Relaxed structures from a DFT study of AlMe2Cl adsorbed on Si(111), with one F on each top Si atom

They can include metastable forms and reference structures, such as a clean host or a free molecule. Learned potentials proposed many of the starting structures, and made any amorphous part.

A slab (AlC2ClF9H15Si54), relaxed in r2SCAN+rVV10 with the first 27 atoms held:
82
Lattice="11.531 0 0 -5.7655 9.9862 0 0 0 31" pbc="T T F"
H 1.922 1.11 5
H 5.766 1.11 5
H 9.609 1.11 5
H 0 4.438 5
H 3.844 4.438 5
H 7.687 4.438 5
H -1.922 7.767 5
H 1.922 7.767 5
H 5.766 7.767 5
Si 1.922 1.11 6.495
Si 5.766 1.11 6.495
Si 9.609 1.11 6.495
Si 0 4.438 6.495
Si 3.844 4.438 6.495
Si 7.687 4.438 6.495
Si -1.922 7.767 6.495
Si 1.922 7.767 6.495
Si 5.766 7.767 6.495
Si 0 0 7.28
Si 3.844 0 7.28
Si 7.687 0 7.28
Si -1.922 3.329 7.28
Si 1.922 3.329 7.28
Si 5.766 3.329 7.28
Si -3.844 6.657 7.28
Si 0 6.657 7.28
Si 3.844 6.657 7.28
Si 0.001 0.001 9.624
Si 7.686 -0.001 9.62
Si -1.92 3.328 9.625
Si 1.918 3.327 9.624
Si 5.769 3.357 9.642
Si 3.868 6.645 9.643
Si 7.665 6.643 9.644
Si -0.002 6.658 9.62
Si -1.918 9.98 9.616
Si -0.001 2.218 10.416
Si 3.85 2.215 10.377
Si 7.685 2.219 10.396
Si -1.923 5.55 10.401
Si 1.924 5.552 10.392
Si -3.839 8.873 10.39
Si 0.002 8.874 10.406
Si 3.842 8.874 10.393
Si 5.765 5.548 10.557
Si 3.846 2.191 12.717
Si 7.687 2.216 12.74
Si -1.925 5.55 12.748
Si 1.902 5.558 12.74
Si -3.837 8.873 12.732
Si 3.839 8.881 12.736
Si -0.003 2.216 12.774
Si -0.004 8.871 12.759
Si 5.765 5.554 13.011
Si 1.927 1.1 13.506
Si 5.773 1.106 13.5
Si 9.6 1.105 13.516
Si -0.007 4.44 13.516
Si 3.777 4.388 13.501
Si -1.927 7.764 13.515
Si 1.927 7.775 13.507
Si 7.743 4.4 13.582
Si 5.765 7.85 13.574
F 1.965 1.113 15.108
F 5.765 1.119 15.101
F 9.581 1.092 15.117
F 3.403 4.12 15.106
F 8.028 4.243 15.147
F 0.02 4.457 15.119
F -1.938 7.766 15.116
F 1.938 7.781 15.11
F 5.799 8.228 15.126
Cl 5.598 5.571 16.384
Al 3.898 4.396 17.059
H 2.213 6.341 17.098
H 3.617 1.862 17.224
H 5.326 2.274 17.355
C 4.32 2.593 17.632
H 1.449 4.833 17.61
C 2.37 5.421 17.663
H 4.244 2.519 18.721
H 2.496 5.71 18.711

A slab (AlC2ClF9H15Si54), relaxed in r2SCAN+rVV10 with the first 27 atoms held:
82
Lattice="11.531 0 0 -5.7655 9.9862 0 0 0 31" pbc="T T F"
H 1.922 1.11 5
H 5.766 1.11 5
H 9.609 1.11 5
H 0 4.438 5
H 3.844 4.438 5
H 7.687 4.438 5
H -1.922 7.767 5
H 1.922 7.767 5
H 5.766 7.767 5
Si 1.922 1.11 6.495
Si 5.766 1.11 6.495
Si 9.609 1.11 6.495
Si 0 4.438 6.495
Si 3.844 4.438 6.495
Si 7.687 4.438 6.495
Si -1.922 7.767 6.495
Si 1.922 7.767 6.495
Si 5.766 7.767 6.495
Si 0 0 7.28
Si 3.844 0 7.28
Si 7.687 0 7.28
Si -1.922 3.329 7.28
Si 1.922 3.329 7.28
Si 5.766 3.329 7.28
Si -3.844 6.657 7.28
Si 0 6.657 7.28
Si 3.844 6.657 7.28
Si 0.001 0.001 9.624
Si -1.92 3.328 9.624
Si 1.919 3.326 9.624
Si 5.768 3.356 9.642
Si 3.87 6.645 9.642
Si 7.665 6.644 9.644
Si -0.002 6.66 9.618
Si -1.919 9.982 9.618
Si 1.921 9.984 9.62
Si 0 2.217 10.416
Si 3.85 2.217 10.386
Si 7.686 2.218 10.393
Si -1.922 5.551 10.395
Si 1.924 5.552 10.385
Si -3.84 8.873 10.395
Si 0.001 8.876 10.406
Si 3.843 8.873 10.394
Si 5.766 5.547 10.558
Si 3.846 2.195 12.73
Si 7.69 2.213 12.737
Si -1.921 5.553 12.739
Si 1.902 5.56 12.729
Si -3.839 8.872 12.739
Si 3.841 8.878 12.737
Si -0.002 2.216 12.773
Si -0.005 8.873 12.759
Si 5.771 5.549 13.012
Si 1.925 1.101 13.512
Si 5.775 1.108 13.503
Si 9.601 1.102 13.515
Si -0.005 4.442 13.51
Si 3.775 4.398 13.503
Si -1.925 7.763 13.515
Si 1.926 7.773 13.504
Si 7.755 4.396 13.578
Si 5.764 7.842 13.578
F 1.957 1.114 15.114
F 5.779 1.116 15.106
F 9.582 1.09 15.116
F 3.386 4.174 15.111
F 8.075 4.231 15.135
F 0.021 4.461 15.113
F -1.933 7.758 15.116
F 1.936 7.768 15.106
F 5.782 8.199 15.136
Cl 5.676 5.487 16.381
Al 3.877 4.475 17.063
H 5.012 2.171 17.229
H 1.468 5.291 17.29
H 2.563 6.675 17.31
H 3.266 2.027 17.44
C 2.443 5.642 17.642
C 4.136 2.652 17.664
H 2.389 5.658 18.735
H 4.263 2.628 18.751

A slab (AlC2ClF9H15Si54), relaxed in r2SCAN+rVV10 with the first 27 atoms held:
82
Lattice="11.531 0 0 -5.7655 9.9862 0 0 0 31" pbc="T T F"
H 1.922 1.11 5
H 5.766 1.11 5
H 9.609 1.11 5
H 0 4.438 5
H 3.844 4.438 5
H 7.687 4.438 5
H -1.922 7.767 5
H 1.922 7.767 5
H 5.766 7.767 5
Si 1.922 1.11 6.495
Si 5.766 1.11 6.495
Si 9.609 1.11 6.495
Si 0 4.438 6.495
Si 3.844 4.438 6.495
Si 7.687 4.438 6.495
Si -1.922 7.767 6.495
Si 1.922 7.767 6.495
Si 5.766 7.767 6.495
Si 0 0 7.28
Si 3.844 0 7.28
Si 7.687 0 7.28
Si -1.922 3.329 7.28
Si 1.922 3.329 7.28
Si 5.766 3.329 7.28
Si -3.844 6.657 7.28
Si 0 6.657 7.28
Si 3.844 6.657 7.28
Si -0.001 0.026 9.643
Si 7.686 -0.001 9.624
Si -1.899 3.316 9.644
Si 1.896 3.316 9.642
Si 5.769 3.334 9.616
Si -0.001 6.658 9.625
Si 3.846 6.655 9.619
Si 7.688 6.654 9.62
Si -1.919 9.983 9.624
Si 3.844 2.225 10.379
Si 7.689 2.223 10.392
Si -1.923 5.544 10.401
Si 1.924 5.544 10.394
Si 5.767 5.549 10.406
Si -3.848 8.875 10.392
Si 0.002 8.875 10.416
Si 3.847 8.874 10.392
Si 0 2.216 10.556
Si 3.866 2.233 12.719
Si 7.686 2.226 12.734
Si -1.923 5.543 12.748
Si 1.924 5.547 12.738
Si -3.843 8.854 12.74
Si 3.842 8.869 12.734
Si 5.771 5.546 12.759
Si 0.004 8.874 12.774
Si -0.006 2.214 13.009
Si 1.998 1.075 13.502
Si 5.772 1.115 13.507
Si 3.843 4.444 13.5
Si 7.692 4.434 13.516
Si -1.92 7.758 13.517
Si 1.932 7.758 13.516
Si 5.756 7.767 13.506
Si 9.538 1.065 13.574
Si 0.005 4.504 13.581
F 2.408 0.885 15.109
F 9.198 0.899 15.127
F 5.742 1.14 15.109
F 3.835 4.431 15.102
F 7.697 4.423 15.117
F 0.003 4.833 15.145
F 1.953 7.746 15.116
F -1.947 7.772 15.119
F 5.746 7.773 15.109
Cl 0.058 2.074 16.391
Al 1.924 1.183 17.063
H -4.69 8.74 17.108
H 4.26 2.209 17.213
H 3.047 3.48 17.361
C 3.277 2.449 17.631
H -2.999 8.828 17.607
C -3.967 9.334 17.668
H 3.389 2.414 18.719
H -4.272 9.298 18.718

A slab (AlC2ClF9H15Si54), relaxed in r2SCAN+rVV10 with the first 27 atoms held:
82
Lattice="11.531 0 0 -5.7655 9.9862 0 0 0 31" pbc="T T F"
H 1.922 1.11 5
H 5.766 1.11 5
H 9.609 1.11 5
H 0 4.438 5
H 3.844 4.438 5
H 7.687 4.438 5
H -1.922 7.767 5
H 1.922 7.767 5
H 5.766 7.767 5
Si 1.922 1.11 6.495
Si 5.766 1.11 6.495
Si 9.609 1.11 6.495
Si 0 4.438 6.495
Si 3.844 4.438 6.495
Si 7.687 4.438 6.495
Si -1.922 7.767 6.495
Si 1.922 7.767 6.495
Si 5.766 7.767 6.495
Si 0 0 7.28
Si 3.844 0 7.28
Si 7.687 0 7.28
Si -1.922 3.329 7.28
Si 1.922 3.329 7.28
Si 5.766 3.329 7.28
Si -3.844 6.657 7.28
Si 0 6.657 7.28
Si 3.844 6.657 7.28
Si -1.913 3.345 9.631
Si 1.922 3.328 9.627
Si 5.757 3.343 9.629
Si -0.012 6.647 9.633
Si 3.853 6.649 9.631
Si -5.751 9.982 9.631
Si -1.936 9.982 9.63
Si 1.924 9.981 9.594
Si -3.842 6.654 9.653
Si 7.689 2.213 10.337
Si 0.001 2.217 10.413
Si 3.843 2.216 10.411
Si 1.922 5.549 10.404
Si 0.006 8.88 10.36
Si 3.842 8.879 10.367
Si -1.927 5.55 10.489
Si 5.771 5.55 10.476
Si -3.843 8.867 10.47
Si 7.688 2.192 12.657
Si 0.013 8.883 12.688
Si 3.832 8.884 12.698
Si 0.001 2.216 12.768
Si 3.843 2.213 12.765
Si 1.92 5.556 12.754
Si -1.925 5.563 12.891
Si 5.76 5.562 12.869
Si -3.845 8.862 12.854
Si 1.922 1.115 13.548
Si 5.781 1.103 13.477
Si 9.594 1.107 13.48
Si 0.023 4.428 13.545
Si 3.819 4.426 13.538
Si 7.678 4.363 13.503
Si 1.921 7.783 13.487
Si -1.862 7.819 13.577
Si 5.709 7.81 13.577
F 5.843 1.116 15.079
F 9.532 1.123 15.083
F 1.924 1.166 15.149
F 7.635 3.835 15.1
F 0.103 4.401 15.146
F 3.753 4.399 15.14
F 1.918 7.809 15.088
F 5.406 8.012 15.134
F -1.539 8.069 15.124
Cl 7.746 6.526 16.024
Al 7.621 4.549 16.959
H -1.358 4.251 17.128
H 5.554 3.086 17.246
H 5.081 4.781 17.304
H 9.327 2.783 17.617
C 5.857 4.075 17.602
C -2.236 3.877 17.657
H 5.851 4.026 18.695
H -2.117 4.153 18.709

A slab (AlC2ClF9H15Si54), relaxed in r2SCAN+rVV10 with the first 27 atoms held:
82
Lattice="11.531 0 0 -5.7655 9.9862 0 0 0 31" pbc="T T F"
H 1.922 1.11 5
H 5.766 1.11 5
H 9.609 1.11 5
H 0 4.438 5
H 3.844 4.438 5
H 7.687 4.438 5
H -1.922 7.767 5
H 1.922 7.767 5
H 5.766 7.767 5
Si 1.922 1.11 6.495
Si 5.766 1.11 6.495
Si 9.609 1.11 6.495
Si 0 4.438 6.495
Si 3.844 4.438 6.495
Si 7.687 4.438 6.495
Si -1.922 7.767 6.495
Si 1.922 7.767 6.495
Si 5.766 7.767 6.495
Si 0 0 7.28
Si 3.844 0 7.28
Si 7.687 0 7.28
Si -1.922 3.329 7.28
Si 1.922 3.329 7.28
Si 5.766 3.329 7.28
Si -3.844 6.657 7.28
Si 0 6.657 7.28
Si 3.844 6.657 7.28
Si 0 0 9.645
Si -1.913 3.326 9.629
Si 1.913 3.326 9.628
Si 5.766 3.325 9.603
Si -3.84 6.667 9.632
Si 0 6.656 9.629
Si 3.84 6.668 9.631
Si -1.927 9.977 9.63
Si 1.927 9.978 9.63
Si 3.848 2.219 10.373
Si 7.684 2.22 10.373
Si -1.922 5.546 10.413
Si 1.923 5.546 10.412
Si 5.766 5.54 10.371
Si 0 8.875 10.415
Si 0.001 2.216 10.451
Si -3.846 8.88 10.46
Si 3.847 8.88 10.459
Si 3.848 2.214 12.706
Si 7.682 2.215 12.706
Si 5.766 5.525 12.706
Si 0 2.21 12.824
Si -1.923 5.542 12.768
Si 1.924 5.542 12.767
Si -3.841 8.891 12.843
Si 0 8.877 12.772
Si 3.84 8.892 12.841
Si 5.766 1.123 13.495
Si 0.001 4.441 13.535
Si 3.852 4.42 13.493
Si 7.681 4.421 13.493
Si 5.765 7.716 13.504
Si -1.912 7.754 13.541
Si 1.913 7.755 13.54
Si 1.956 1.145 13.572
Si 9.575 1.146 13.572
F -0.002 0.092 15.14
F 5.766 1.149 15.098
F 2.246 1.338 15.138
F 9.285 1.341 15.138
F 3.874 4.402 15.097
F 7.658 4.404 15.097
F 0.002 4.469 15.14
F -1.885 7.731 15.147
F 1.887 7.73 15.146
Cl 5.761 7.204 15.581
Al 5.758 9.458 16.747
H -3.233 9.144 16.934
H 3.216 9.145 16.924
C -4.039 9.447 17.606
C 4.021 9.446 17.598
H 1.983 0.458 17.977
H 9.53 0.457 17.969
H -4.022 8.773 18.467
H 4.001 8.771 18.458
